Relaxed structures from a DFT study of an O vacancy near the interface of Al2O3 on Al0.25Ga0.75N(0001)

They can include metastable forms and reference structures, such as a clean host or a free molecule. Learned potentials proposed many of the starting structures, and made any amorphous part.

A periodic cell (Al71Ga56H4N75O78, charge +1, net moment 1 μB), relaxed in r2SCAN:
284
Lattice="11.4785 0 0 -0.4415 11.47 0 -0.3357 -0.4538 23.5157" pbc="T T T"
N 3.481 0.906 0.014
N 8.697 2.422 0.146
N 5.566 3.197 0.067
N 2.517 4.018 0.11
N 10.891 4.818 0.086
N 0.805 10.118 0.064
N 0.336 1.71 0.191
N 4.739 6.294 0.207
N 6.907 8.647 0.25
N 6.523 0.191 0.319
N 1.737 7.093 0.271
N 3.943 9.342 0.253
N 9.111 10.94 0.328
N 10.079 7.899 0.375
Al 5.149 1.462 0.738
Ga 2.167 2.195 0.719
Ga 10.459 3.024 0.751
Ga 7.29 3.589 0.78
Ga 4.304 4.479 0.781
Ga 1.207 5.271 0.786
Al 3.48 7.592 0.841
Ga 2.562 10.642 0.758
Ga 10.953 11.359 0.804
Al 8.275 0.713 0.884
Ga 9.668 6.095 0.854
Ga 6.462 6.894 0.861
Ga 0.388 8.397 0.872
Ga 8.671 9.123 0.923
Al 5.639 9.881 0.881
N 5.16 1.409 2.678
N 2.143 2.183 2.693
N 10.503 2.985 2.698
N 7.388 3.74 2.712
N 4.3 4.506 2.733
N 1.22 5.318 2.741
N 3.393 7.569 2.728
N 2.546 10.683 2.72
N 10.941 11.387 2.747
N 8.229 0.7 2.76
N 9.601 6.033 2.776
N 6.512 6.816 2.773
N 0.398 8.325 2.808
N 8.719 9.112 2.835
N 5.645 9.916 2.764
Al 3.43 0.944 3.342
Ga 5.605 3.204 3.344
Ga 2.528 3.987 3.345
Al 6.492 0.203 3.357
Ga 0.359 1.709 3.355
Ga 8.741 2.476 3.376
Ga 10.947 4.75 3.392
Ga 7.826 5.521 3.379
Ga 4.726 6.292 3.377
Al 1.676 7.056 3.38
Ga 10.071 7.843 3.402
Ga 6.947 8.62 3.431
Ga 3.855 9.378 3.359
Ga 0.805 10.137 3.406
Ga 9.161 10.912 3.405
N 6.517 0.191 5.249
N 3.399 0.906 5.254
N 0.306 1.733 5.309
N 8.779 2.486 5.319
N 5.639 3.224 5.286
N 2.535 3.986 5.292
N 10.922 4.715 5.339
N 7.807 5.554 5.316
N 4.79 6.324 5.318
N 1.662 7.041 5.273
N 10.032 7.849 5.341
N 3.832 9.395 5.304
N 0.821 10.139 5.347
N 6.984 8.574 5.368
N 9.168 10.851 5.351
Ga 8.28 0.687 5.939
Ga 5.168 1.436 5.912
Ga 2.092 2.2 5.948
Ga 7.41 3.742 5.928
Ga 4.31 4.515 5.899
Ga 9.604 6.036 5.931
Al 6.525 6.817 5.92
Ga 3.422 7.591 5.927
Ga 0.348 8.336 5.944
Al 8.732 9.098 5.943
Ga 5.624 9.88 5.926
Al 2.546 10.642 5.932
Ga 11.385 -0.071 5.969
Al 10.503 2.966 5.955
Ga 1.219 5.264 5.958
N 4.269 4.5 7.832
N 6.534 6.812 7.8
N 8.754 9.104 7.832
N 2.567 10.61 7.827
N -0.059 -0.046 7.92
N 8.286 0.711 7.889
N 5.16 1.449 7.856
N 2.057 2.232 7.919
N 10.5 2.91 7.859
N 7.439 3.704 7.872
N 1.252 5.23 7.926
N 9.619 6.017 7.865
N 3.432 7.628 7.871
N 0.349 8.32 7.887
N 5.584 9.88 7.867
Ga 5.628 3.239 8.441
Ga 4.758 6.304 8.418
Ga 6.963 8.623 8.448
Ga 6.503 0.195 8.508
Ga 3.394 0.925 8.512
Al 0.331 1.692 8.544
Al 8.751 2.453 8.466
Al 2.572 3.972 8.48
Ga 10.908 4.724 8.51
Ga 7.84 5.529 8.472
Ga 1.679 7.057 8.512
Ga 10.059 7.799 8.511
Al 3.856 9.382 8.477
Ga 0.807 10.1 8.54
Ga 9.196 10.889 8.51
N 8.783 2.469 10.344
N 4.769 6.279 10.333
N 5.607 3.269 10.372
N 2.658 3.977 10.386
N 7.815 5.537 10.415
N 6.94 8.696 10.379
N 3.858 9.414 10.369
N 6.467 0.203 10.466
N 3.369 0.887 10.476
N 0.306 1.68 10.488
N 10.882 4.697 10.478
N 1.696 7.029 10.48
N 10.065 7.761 10.453
N 0.85 10.045 10.502
N 9.215 10.886 10.454
Ga 7.41 3.716 10.91
Ga 1.242 5.199 10.887
Ga 5.127 1.508 11.018
Al 10.466 2.929 11.041
Al 4.387 4.561 10.981
Ga 6.505 6.862 10.959
Ga 3.497 7.598 10.976
Ga 8.749 9.108 11.004
Al 5.598 9.905 10.994
Ga 8.284 0.689 11.066
Ga 2.086 2.226 11.059
Ga 0.343 8.257 11.144
Al 2.554 10.597 11.108
Ga -0.058 -0.184 11.19
Ga 9.545 6.01 11.167
H 8.322 0.717 12.601
O 7.343 3.351 12.736
O 4.757 4.756 12.739
O 1.195 4.981 12.716
O 6.6 7.33 12.726
O 5.341 9.896 12.732
O 4.742 1.996 12.836
O 3.876 7.469 12.778
O 9.069 8.955 12.824
O 10.422 2.961 12.863
O 2.592 10.771 12.902
O 1.869 2.405 12.98
O 9.013 6.105 12.995
O 0.244 7.866 13.042
O -0.244 10.717 12.994
Al 8.159 7.636 13.55
Al 5.695 3.365 13.599
Al 8.771 2.817 13.722
Al 0.525 3.559 13.663
Al 5.325 8.282 13.695
Al 4.001 6.02 13.795
Al 0.857 6.367 13.773
Al 4.167 10.723 13.832
Al 10.578 9.173 13.947
Al 3.321 2.133 13.961
Al 1.15 11.135 14.182
O 8.707 1.264 14.633
O -0.341 5.328 14.576
O 2.42 6.161 14.657
O 5.561 0.376 14.819
O 4.122 3.521 14.799
Al 9.355 5.687 14.767
O 6.973 8.55 14.753
O 5.109 6.76 14.919
O 4.245 9.291 14.867
O 3.116 0.661 14.984
O 9.027 3.94 15.011
O 9.629 7.59 14.971
O 0.461 0.785 15.07
O 6.685 2.877 15.055
O 0.767 9.632 15.12
O 9.487 10.178 15.124
Al 10.187 0.429 15.26
Al 7.056 1.067 15.437
O 0.874 3.34 15.403
O 7.542 5.843 15.51
Al 8.008 9.536 15.841
Al 6.522 7.221 16.003
Al 7.502 4.115 16.116
Al 4.525 0.734 16.345
Al -0.085 4.728 16.313
Al 2.364 6.35 16.422
O 7.273 10.997 16.42
Al 4.298 3.843 16.523
Al 0.564 1.918 16.553
Al 4.045 9.018 16.557
O 10.331 1.261 16.789
O 9.773 5.681 16.771
O 2.529 8.093 16.753
Al 1.006 9.112 16.774
O 0.746 6.14 16.872
Al 9.674 7.473 16.875
O 6.152 1.328 17.044
O 8.009 8.156 16.971
O 3.799 2.251 17.099
O 5.892 4.4 17.109
O 5.326 7.936 17.227
O 3.254 5.091 17.292
O 10.82 8.78 17.296
O 3.96 10.649 17.305
O -0.201 3.413 17.557
O 8.498 3.676 17.603
Al 7.155 0.268 17.941
Al 9.606 2.362 17.941
O 1.523 1.331 18.014
Al 9.107 5.24 18.446
O 1.579 9.805 18.371
O 8.479 1.097 18.656
Al 3.212 2.208 18.763
O 9.732 7.086 18.829
Al 5.825 4.527 18.877
Al 5.086 7.575 18.95
Al 10.275 9.21 18.962
Al 1.517 -0.095 19.113
O 5.904 10.678 19.102
O 2.093 3.584 19.239
Al 2.919 5.213 19.245
O 8.679 10.006 19.241
Al 4.084 10.56 19.219
O -0.639 10.925 19.176
Al 0.259 3.357 19.343
O 7.466 5.129 19.35
O 4.655 5.902 19.288
O 3.751 8.713 19.285
O 1.677 6.547 19.368
O 3.4 0.526 19.477
O 10.541 2.057 19.488
O 4.779 3.194 19.482
O 10.591 4.824 19.524
Al 1.944 8.356 19.528
Al 9.834 0.381 19.573
Al -0.195 6.578 19.701
O 6.524 7.963 19.815
Al 7.104 9.57 19.75
O 0.111 8.429 19.944
O 1.574 -0.348 21.023
Al 7.577 5.035 21.122
O 6.658 1.914 21.21
O 0.517 3.538 21.23
O 3.08 5.028 21.178
O 3.977 10.527 21.197
O 9.266 0.514 21.301
Al 5.208 2.841 21.335
O 3.412 2.211 21.434
O 8.84 3.756 21.445
O 2.038 8.579 21.351
Al 3.179 0.377 21.539
O 5.848 4.619 21.468
O 10.85 6.298 21.469
O 7.222 9.634 21.523
O 4.826 7.544 21.614
O 10.016 9.164 21.646
Al 0.456 9.504 21.625
Al 8.277 2.011 21.748
Al 2.227 3.561 21.733
Al 10.533 4.487 21.656
Al 4.518 5.792 21.84
N 7.959 6.625 21.845
Al 6.646 7.922 21.799
Al 3.67 8.912 21.893
Al 9.591 7.404 22.048
Al 8.739 10.365 22.021
H -0.004 1.23 22.684
H 6.209 -0.291 22.808
H 1.351 6.675 22.766

A periodic cell (Al71Ga56H4N75O78, charge -1, net moment 1 μB), relaxed in r2SCAN:
284
Lattice="11.4785 0 0 -0.4415 11.47 0 -0.3357 -0.4538 23.5157" pbc="T T T"
N 3.474 0.898 0.016
N 5.52 3.16 0.012
N 2.493 4.035 0.125
N 0.814 10.125 0.072
N 0.329 1.727 0.209
N 8.686 2.423 0.156
N 10.83 4.867 0.151
N 4.813 6.287 0.232
N 6.92 8.615 0.244
N 6.523 0.171 0.332
N 1.77 7.092 0.293
N 3.952 9.333 0.261
N 9.11 10.954 0.34
N 10.104 7.92 0.368
Al 5.158 1.461 0.725
Ga 2.166 2.204 0.718
Ga 7.295 3.811 0.684
Ga 10.423 3.051 0.762
Ga 4.32 4.481 0.764
Ga 1.16 5.288 0.805
Ga 6.775 6.702 0.836
Ga 2.571 10.633 0.761
Ga 10.951 11.365 0.806
Al 8.268 0.74 0.886
Ga 9.398 6.142 0.865
Al 3.544 7.562 0.851
Ga 0.394 8.384 0.869
Ga 8.676 9.111 0.909
Al 5.668 9.837 0.88
N 5.164 1.403 2.678
N 2.146 2.179 2.701
N 10.504 2.984 2.718
N 7.39 3.73 2.731
N 4.309 4.495 2.732
N 3.406 7.562 2.741
N 2.555 10.678 2.729
N 8.234 0.694 2.77
N 1.231 5.315 2.762
N 9.621 6.033 2.841
N 6.524 6.804 2.806
N 0.411 8.324 2.818
N 8.729 9.107 2.838
N 5.654 9.905 2.771
N 10.948 11.385 2.756
Al 6.496 0.195 3.344
Al 3.438 0.943 3.334
Ga 0.357 1.713 3.349
Ga 5.632 3.201 3.327
Ga 2.541 3.987 3.334
Ga 8.725 2.485 3.364
Ga 10.946 4.76 3.39
Ga 7.836 5.507 3.395
Ga 4.758 6.286 3.355
Al 1.688 7.053 3.377
Ga 10.079 7.828 3.396
Ga 6.955 8.589 3.413
Ga 3.868 9.369 3.351
Ga 0.811 10.132 3.399
Ga 9.161 10.905 3.393
N 6.519 0.187 5.249
N 3.403 0.902 5.256
N 0.312 1.729 5.316
N 8.786 2.479 5.331
N 5.639 3.218 5.293
N 2.542 3.982 5.297
N 4.792 6.317 5.325
N 1.668 7.039 5.281
N 3.838 9.392 5.308
N 10.933 4.707 5.36
N 7.813 5.546 5.352
N 10.04 7.853 5.356
N 6.991 8.573 5.375
N 0.827 10.137 5.351
N 9.172 10.849 5.354
Ga 8.285 0.686 5.927
Ga 5.173 1.435 5.902
Ga 2.097 2.198 5.938
Ga 7.414 3.734 5.922
Ga 4.316 4.512 5.89
Ga 9.612 6.033 5.921
Al 6.53 6.813 5.911
Ga 3.431 7.584 5.916
Ga 0.352 8.335 5.936
Al 8.736 9.096 5.935
Ga 5.633 9.874 5.913
Al 2.552 10.638 5.924
Ga 11.389 -0.074 5.958
Al 10.506 2.962 5.952
Ga 1.224 5.259 5.95
N 4.271 4.498 7.835
N 6.534 6.813 7.804
N 8.756 9.104 7.835
N 2.569 10.61 7.826
N -0.056 -0.048 7.921
N 8.287 0.708 7.89
N 5.161 1.446 7.857
N 2.06 2.23 7.922
N 10.502 2.906 7.866
N 7.441 3.699 7.88
N 1.256 5.228 7.932
N 9.624 6.016 7.87
N 3.435 7.627 7.873
N 0.353 8.319 7.889
N 5.586 9.88 7.866
Ga 5.629 3.238 8.433
Ga 4.76 6.302 8.41
Ga 6.964 8.623 8.438
Ga 6.505 0.194 8.499
Ga 3.396 0.924 8.504
Al 0.334 1.69 8.538
Al 8.752 2.45 8.46
Al 2.576 3.97 8.475
Ga 10.911 4.723 8.502
Ga 7.843 5.527 8.46
Ga 1.683 7.056 8.504
Ga 10.062 7.798 8.502
Al 3.859 9.381 8.468
Ga 0.81 10.098 8.532
Ga 9.197 10.889 8.5
N 8.783 2.467 10.345
N 4.77 6.279 10.332
N 5.604 3.269 10.371
N 2.658 3.977 10.385
N 7.815 5.538 10.412
N 6.94 8.7 10.376
N 3.859 9.415 10.365
N 9.217 10.886 10.449
N 6.466 0.204 10.464
N 3.368 0.887 10.475
N 0.307 1.679 10.487
N 10.881 4.697 10.478
N 1.698 7.03 10.479
N 10.066 7.761 10.451
N 0.852 10.045 10.499
Ga 7.408 3.716 10.901
Ga 1.242 5.2 10.881
Ga 5.126 1.509 11.014
Al 10.465 2.929 11.037
Al 4.386 4.561 10.977
Ga 6.506 6.865 10.952
Ga 3.498 7.599 10.967
Ga 8.75 9.108 10.996
Al 5.597 9.908 10.99
Ga 8.283 0.688 11.06
Ga 2.086 2.227 11.056
Ga 0.343 8.256 11.14
Al 2.555 10.596 11.103
Ga -0.058 -0.185 11.183
Ga 9.544 6.01 11.164
H 8.316 0.701 12.595
O 7.335 3.349 12.729
O 4.751 4.758 12.739
O 1.194 4.986 12.71
O 6.599 7.338 12.72
O 5.335 9.907 12.73
O 4.734 2 12.834
O 3.878 7.479 12.771
O 9.068 8.958 12.817
O 10.416 2.961 12.86
O 2.588 10.769 12.897
O 1.866 2.411 12.976
O 9.007 6.108 12.994
O 0.243 7.866 13.04
O -0.247 10.718 12.987
Al 8.158 7.642 13.547
Al 5.689 3.365 13.602
Al 8.761 2.823 13.721
Al 0.517 3.569 13.661
Al 5.325 8.292 13.694
Al 4.001 6.031 13.789
Al 0.854 6.366 13.774
Al 4.16 10.734 13.837
Al 10.575 9.173 13.948
Al 3.315 2.139 13.964
Al 1.144 11.138 14.177
O 8.701 1.267 14.623
O -0.349 5.316 14.559
O 2.422 6.167 14.645
O 6.971 8.562 14.744
O 5.557 0.387 14.819
O 4.127 3.515 14.806
Al 9.348 5.692 14.775
O 5.111 6.771 14.907
O 4.243 9.3 14.866
O 3.115 0.659 14.974
O 9.015 3.947 15.003
O 9.632 7.599 14.961
O 0.459 0.793 15.058
O 6.686 2.882 15.05
O 0.757 9.635 15.112
O 9.479 10.189 15.111
Al 10.185 0.439 15.253
Al 7.054 1.073 15.44
O 0.882 3.345 15.394
O 7.529 5.847 15.505
Al 8.005 9.545 15.841
Al 6.52 7.232 16.005
Al 7.49 4.12 16.126
Al -0.087 4.737 16.309
Al 4.523 0.746 16.358
Al 2.363 6.362 16.415
O 7.268 11.006 16.417
Al 4.293 3.844 16.539
Al 0.568 1.927 16.556
Al 4.039 9.031 16.561
O 9.765 5.69 16.747
O 2.523 8.106 16.729
O 10.329 1.278 16.773
O 0.73 6.177 16.821
Al 0.996 9.118 16.773
Al 9.678 7.484 16.882
O 6.155 1.338 17.041
O 8.003 8.155 16.95
O 3.792 2.252 17.11
O 5.889 4.392 17.127
O 5.317 7.943 17.212
O 3.234 5.09 17.269
O 10.804 8.812 17.282
O 3.96 10.66 17.299
O -0.192 3.419 17.543
O 8.507 3.682 17.585
Al 7.159 0.283 17.947
Al 9.617 2.375 17.937
O 1.52 1.322 17.993
Al 9.099 5.255 18.439
O 1.568 9.811 18.359
O 8.489 1.113 18.641
Al 3.227 2.227 18.798
O 9.733 7.115 18.795
Al 5.815 4.528 18.917
Al 5.072 7.586 18.945
Al 10.262 9.219 18.968
Al 1.513 -0.088 19.107
O 5.897 10.707 19.105
O 2.074 3.599 19.23
O 4.639 5.913 19.245
O 8.663 10.024 19.208
Al 4.081 10.569 19.233
O -0.647 10.935 19.171
O 7.47 5.127 19.331
Al 2.918 5.219 19.266
O 1.675 6.555 19.347
O 3.735 8.727 19.254
Al 0.242 3.401 19.357
O 3.393 0.525 19.466
O 10.553 2.071 19.477
O 4.749 3.199 19.486
O 10.597 4.864 19.453
Al 1.935 8.364 19.53
Al 9.832 0.398 19.58
Al -0.206 6.584 19.7
O 6.502 8.002 19.783
Al 7.097 9.594 19.759
O 0.108 8.431 19.93
O 1.568 -0.343 21.014
Al 7.594 5.073 21.12
O 6.666 1.944 21.182
O 0.496 3.595 21.237
O 3.088 5.041 21.186
O 3.963 10.526 21.193
O 9.261 0.531 21.296
O 2.037 8.589 21.346
O 3.36 2.215 21.409
Al 5.206 2.845 21.418
O 8.859 3.779 21.431
O 5.843 4.645 21.401
O 10.86 6.302 21.461
O 7.222 9.661 21.52
Al 3.164 0.382 21.554
O 4.822 7.55 21.591
O 10.027 9.204 21.627
Al 0.453 9.518 21.641
N 7.997 6.692 21.725
Al 8.269 2.039 21.781
Al 2.21 3.584 21.756
Al 10.519 4.515 21.763
Al 6.663 7.932 21.814
Al 4.533 5.8 21.887
Al 3.671 8.909 21.91
Al 8.737 10.387 22.037
Al 9.601 7.423 22.051
H -0.021 1.247 22.703
H 6.221 -0.315 22.822
H 1.381 6.668 22.788

A periodic cell (Al71Ga56H4N75O78, charge +2), relaxed in r2SCAN:
284
Lattice="11.4785 0 0 -0.4415 11.47 0 -0.3357 -0.4538 23.5157" pbc="T T T"
N 3.467 0.906 0.005
N 8.712 2.397 0.135
N 5.543 3.184 0.078
N 2.53 4.012 0.097
N 10.913 4.805 0.07
N 0.807 10.135 0.051
N 0.334 1.715 0.183
N 4.709 6.302 0.19
N 6.898 8.708 0.244
N 3.938 9.35 0.247
N 6.52 0.22 0.311
N 1.717 7.096 0.258
N 9.12 10.929 0.315
N 10.101 7.935 0.37
Al 5.114 1.449 0.741
Ga 2.163 2.195 0.716
Ga 10.466 3.02 0.754
Ga 7.239 3.368 0.812
Ga 4.3 4.482 0.786
Ga 1.242 5.26 0.777
Al 3.442 7.609 0.829
Ga 2.555 10.651 0.753
Ga 10.955 11.365 0.799
Al 8.29 0.682 0.879
Ga 9.903 6.157 0.898
Ga 6.286 7.072 0.893
Ga 0.409 8.436 0.87
Ga 8.674 9.133 0.929
Al 5.619 9.929 0.876
N 5.157 1.413 2.677
N 2.142 2.187 2.688
N 10.504 2.988 2.695
N 7.392 3.746 2.676
N 4.298 4.513 2.73
N 1.221 5.322 2.731
N 6.513 6.823 2.742
N 3.391 7.574 2.716
N 2.544 10.688 2.714
N 10.941 11.391 2.741
N 8.229 0.703 2.752
N 9.607 6.04 2.756
N 0.399 8.331 2.803
N 8.719 9.117 2.834
N 5.642 9.924 2.757
Al 3.426 0.946 3.347
Ga 5.594 3.208 3.35
Ga 2.526 3.987 3.35
Al 6.49 0.209 3.363
Ga 0.363 1.709 3.359
Ga 8.75 2.474 3.381
Ga 10.958 4.743 3.403
Ga 7.827 5.526 3.356
Ga 4.713 6.294 3.384
Al 1.676 7.06 3.381
Ga 10.075 7.862 3.416
Ga 6.95 8.639 3.439
Ga 3.851 9.385 3.361
Ga 0.806 10.145 3.412
Ga 9.166 10.919 3.413
N 6.518 0.195 5.248
N 3.399 0.91 5.253
N 0.306 1.736 5.306
N 8.779 2.491 5.312
N 5.642 3.229 5.279
N 2.536 3.99 5.29
N 10.922 4.719 5.336
N 7.808 5.559 5.286
N 4.792 6.329 5.312
N 1.663 7.044 5.269
N 10.033 7.852 5.341
N 3.832 9.399 5.3
N 0.821 10.142 5.346
N 9.168 10.855 5.35
N 6.984 8.577 5.363
Ga 8.279 0.69 5.946
Ga 5.168 1.439 5.917
Ga 7.412 3.748 5.928
Ga 4.31 4.518 5.903
Ga 9.604 6.039 5.933
Al 6.527 6.82 5.919
Ga 3.421 7.597 5.931
Al 8.733 9.103 5.949
Ga 5.622 9.884 5.932
Al 2.546 10.646 5.937
Ga 11.387 -0.067 5.976
Ga 2.092 2.203 5.954
Al 10.504 2.968 5.96
Ga 1.222 5.269 5.965
Ga 0.352 8.34 5.951
N 4.271 4.503 7.829
N 6.537 6.813 7.794
N 8.754 9.107 7.832
N 2.568 10.613 7.827
N -0.058 -0.044 7.921
N 8.287 0.714 7.889
N 5.161 1.452 7.854
N 2.058 2.235 7.919
N 10.5 2.913 7.856
N 7.441 3.709 7.864
N 1.252 5.232 7.924
N 9.618 6.019 7.861
N 3.434 7.63 7.869
N 0.35 8.322 7.887
N 5.585 9.882 7.867
Ga 5.63 3.242 8.444
Ga 4.76 6.306 8.421
Ga 6.504 0.198 8.512
Ga 3.395 0.927 8.516
Al 0.332 1.694 8.549
Al 8.752 2.457 8.469
Al 2.574 3.974 8.484
Ga 10.909 4.726 8.514
Ga 7.841 5.531 8.476
Ga 1.681 7.059 8.517
Ga 10.06 7.801 8.515
Ga 6.964 8.624 8.451
Al 3.856 9.384 8.481
Ga 0.809 10.102 8.546
Ga 9.197 10.892 8.515
N 8.784 2.471 10.344
N 4.771 6.28 10.332
N 5.609 3.27 10.372
N 2.659 3.979 10.386
N 7.817 5.538 10.415
N 6.942 8.695 10.378
N 3.859 9.414 10.371
N 6.469 0.204 10.467
N 3.37 0.889 10.477
N 0.307 1.682 10.488
N 10.883 4.699 10.477
N 1.698 7.03 10.482
N 10.066 7.763 10.453
N 0.851 10.047 10.504
N 9.216 10.887 10.455
Ga 7.412 3.717 10.915
Ga 1.244 5.2 10.891
Ga 5.129 1.509 11.021
Al 10.467 2.93 11.043
Al 4.389 4.562 10.982
Ga 6.506 6.862 10.961
Ga 3.499 7.598 10.98
Ga 8.75 9.109 11.006
Al 5.6 9.905 10.995
Ga 8.285 0.691 11.069
Ga 2.087 2.228 11.062
Ga 0.344 8.258 11.147
Al 2.556 10.598 11.111
Ga -0.057 -0.182 11.194
Ga 9.547 6.011 11.168
H 8.325 0.719 12.603
O 7.347 3.353 12.739
O 4.761 4.757 12.738
O 1.193 4.981 12.718
O 6.601 7.327 12.728
O 5.345 9.89 12.732
O 4.744 1.998 12.837
O 3.876 7.464 12.781
O 9.07 8.955 12.826
O 10.424 2.963 12.865
O 2.596 10.774 12.904
O 1.869 2.404 12.981
O 9.015 6.104 12.994
O 0.244 7.868 13.043
O -0.242 10.719 12.996
Al 5.698 3.367 13.599
Al 8.161 7.635 13.55
Al 8.775 2.816 13.724
Al 0.528 3.556 13.664
Al 5.326 8.276 13.695
Al 3.999 6.014 13.798
Al 0.859 6.368 13.773
Al 4.172 10.716 13.828
Al 10.58 9.175 13.946
Al 3.323 2.133 13.961
Al 1.152 11.137 14.185
O 8.707 1.264 14.636
O -0.339 5.335 14.584
O 2.418 6.158 14.662
O 5.558 0.373 14.817
O 4.12 3.527 14.796
Al 9.357 5.686 14.762
O 6.972 8.546 14.755
O 5.107 6.756 14.924
O 4.245 9.286 14.865
O 3.111 0.666 14.989
O 9.033 3.937 15.016
O 9.625 7.587 14.972
O 0.457 0.784 15.074
O 6.683 2.878 15.058
O 0.77 9.632 15.123
O 9.489 10.173 15.128
Al 10.183 0.425 15.262
Al 7.054 1.067 15.434
O 0.869 3.338 15.406
O 7.547 5.843 15.51
Al 8.006 9.534 15.84
Al 6.522 7.216 16.001
Al 7.506 4.115 16.112
Al 4.522 0.73 16.339
Al -0.087 4.725 16.314
Al 2.364 6.344 16.426
O 7.272 10.995 16.418
Al 0.558 1.916 16.549
Al 4.301 3.843 16.519
Al 4.047 9.011 16.552
O 10.327 1.254 16.797
O 9.774 5.681 16.782
O 2.531 8.086 16.762
Al 1.01 9.107 16.773
O 0.753 6.121 16.897
Al 9.669 7.471 16.867
O 6.146 1.324 17.044
O 8.008 8.158 16.977
O 3.799 2.251 17.093
O 5.894 4.409 17.104
O 5.328 7.93 17.232
O 3.263 5.091 17.305
O 10.827 8.763 17.298
O 3.959 10.642 17.303
O -0.208 3.41 17.561
O 8.49 3.678 17.611
Al 7.151 0.263 17.936
Al 9.598 2.36 17.941
O 1.52 1.335 18.019
Al 9.107 5.239 18.449
O 1.584 9.801 18.372
O 8.469 1.095 18.662
Al 3.197 2.197 18.744
O 9.727 7.08 18.848
Al 5.83 4.528 18.864
Al 5.091 7.569 18.951
Al 10.276 9.199 18.957
Al 1.515 -0.101 19.108
O 5.905 10.663 19.098
O 2.095 3.576 19.247
Al 2.916 5.21 19.237
O 8.682 10 19.241
Al 4.085 10.555 19.209
O -0.638 10.916 19.17
Al 0.261 3.34 19.336
O 4.661 5.897 19.315
O 3.758 8.707 19.302
O 7.465 5.132 19.364
O 1.677 6.543 19.378
O 3.4 0.523 19.476
O 10.533 2.051 19.49
O 4.79 3.192 19.472
O 10.587 4.812 19.543
Al 1.948 8.351 19.524
Al 9.833 0.371 19.559
Al -0.192 6.576 19.701
Al 7.107 9.556 19.739
O 6.536 7.941 19.826
O 0.114 8.427 19.945
O 1.572 -0.351 21.017
Al 7.568 5.022 21.13
O 6.651 1.897 21.227
O 0.516 3.519 21.23
O 3.074 5.024 21.174
O 3.98 10.531 21.198
O 9.271 0.505 21.295
Al 5.203 2.831 21.289
O 3.421 2.207 21.43
O 2.038 8.574 21.352
Al 3.178 0.374 21.522
O 8.833 3.746 21.457
O 5.845 4.598 21.494
O 10.835 6.293 21.471
O 7.228 9.62 21.515
Al 10.532 4.478 21.618
O 4.83 7.543 21.626
O 10.009 9.145 21.64
Al 0.454 9.499 21.608
Al 8.282 1.996 21.725
Al 2.229 3.551 21.712
Al 4.518 5.788 21.808
Al 6.645 7.915 21.792
N 7.928 6.58 21.944
Al 3.671 8.915 21.879
Al 9.574 7.392 22.044
Al 8.743 10.354 22.004
H -0.006 1.236 22.676
H 6.202 -0.256 22.799
H 1.332 6.68 22.753
